Relaxed surfaces of Pt2SbBi (P-6m2)

Miller indices refer to the conventional cell with roughly a = 4.3 Å, c = 5.5 Å. A slab's termination, or an adsorbate's site, needn't be the most stable one. Unless it was free, the lattice is the bulk crystal's, which may come from another functional.

A (11-20) slab with C added as an adsorbate (4 Bi, 1 C, 8 Pt and 4 Sb atoms), relaxed in RPBE with the first 8 atoms held:
17
Lattice="5.6093 0 0 0 7.5488 0 0 0 20.9974" pbc="T T F"
Bi 2.805 2.418 5.867
Sb 0 5.24 6.029
Pt 1.392 0.019 6.354
Pt 4.217 0.019 6.354
Pt 1.373 3.73 7.998
Pt 4.237 3.73 7.998
Sb 0 1.293 8.251
Bi 2.805 6.196 8.296
Sb 0 5.09 10.195
Bi 2.804 2.523 10.276
Pt 1.381 7.545 10.433
Pt 4.227 7.545 10.434
Pt 1.451 4.038 12.305
Pt 4.157 4.038 12.305
C -0.001 2.81 12.648
Sb 5.609 0.674 12.745
Bi 2.804 6.534 12.793

A (11-20) slab with C added as an adsorbate (4 Bi, 1 C, 8 Pt and 4 Sb atoms), relaxed in RPBE with the first 8 atoms held:
17
Lattice="5.6093 0 0 0 7.5488 0 0 0 20.9974" pbc="T T F"
Bi 2.805 2.418 5.867
Sb 0 5.24 6.029
Pt 1.392 0.019 6.354
Pt 4.217 0.019 6.354
Pt 1.373 3.73 7.998
Pt 4.237 3.73 7.998
Sb 0 1.293 8.251
Bi 2.805 6.196 8.296
Bi 2.805 2.451 10.195
Sb 0.001 5.016 10.288
Pt 1.379 7.511 10.459
Pt 4.234 7.512 10.458
Pt 1.34 3.688 12.337
Pt 4.273 3.688 12.336
Sb 0.002 1.241 12.588
C 2.807 4.847 12.759
Bi 2.807 7.128 12.928

A (11-20) slab (4 Bi, 8 Pt and 4 Sb atoms), relaxed in RPBE with the first 8 atoms held:
16
Lattice="5.6093 0 0 0 7.5488 0 0 0 20.9974" pbc="T T F"
Bi 2.805 2.418 5.867
Sb 0 5.24 6.029
Pt 1.392 0.019 6.354
Pt 4.217 0.019 6.354
Pt 1.373 3.73 7.998
Pt 4.237 3.73 7.998
Sb 0 1.293 8.251
Bi 2.805 6.196 8.296
Bi 2.805 2.433 10.218
Sb 0 5.077 10.239
Pt 1.369 7.517 10.502
Pt 4.24 7.517 10.502
Pt 1.388 3.827 12.146
Pt 4.221 3.827 12.146
Sb 0 1.495 12.472
Bi 2.804 6.223 12.644

A (11-20) slab with CH3 added as an adsorbate (4 Bi, 1 C, 3 H, 8 Pt and 4 Sb atoms), relaxed in RPBE with the first 8 atoms held:
20
Lattice="5.6093 0 0 0 7.5488 0 0 0 20.9974" pbc="T T F"
Bi 2.805 2.418 5.867
Sb 0 5.24 6.029
Pt 1.392 0.019 6.354
Pt 4.217 0.019 6.354
Pt 1.373 3.73 7.998
Pt 4.237 3.73 7.998
Sb 0 1.293 8.251
Bi 2.805 6.196 8.296
Bi 2.805 2.419 10.172
Sb 0 5.069 10.273
Pt 1.381 7.462 10.554
Pt 4.228 7.462 10.554
Pt 1.405 3.782 12.172
Pt 4.204 3.782 12.172
Sb 0 1.48 12.383
Bi 2.805 6.133 12.659
C 0 0.765 14.481
H 0 7.219 14.508
H 0.899 1.165 14.964
H 4.71 1.165 14.964

A (11-20) slab with CH3 added as an adsorbate (4 Bi, 1 C, 3 H, 8 Pt and 4 Sb atoms), relaxed in RPBE with the first 8 atoms held:
20
Lattice="5.6093 0 0 0 7.5488 0 0 0 20.9974" pbc="T T F"
Bi 2.805 2.418 5.867
Sb 0 5.24 6.029
Pt 1.392 0.019 6.354
Pt 4.217 0.019 6.354
Pt 1.373 3.73 7.998
Pt 4.237 3.73 7.998
Sb 0 1.293 8.251
Bi 2.805 6.196 8.296
Bi 2.836 2.511 10.277
Sb 5.529 5.003 10.313
Pt 1.357 7.514 10.434
Pt 4.224 7.544 10.499
Pt 1.374 3.814 12.227
Sb 0.055 1.411 12.458
Pt 4.206 3.804 12.472
Bi 2.756 6.274 12.61
C 4.033 3.598 14.599
H 3.586 2.625 14.837
H 5.04 3.663 15.033
H 3.401 4.388 15.025
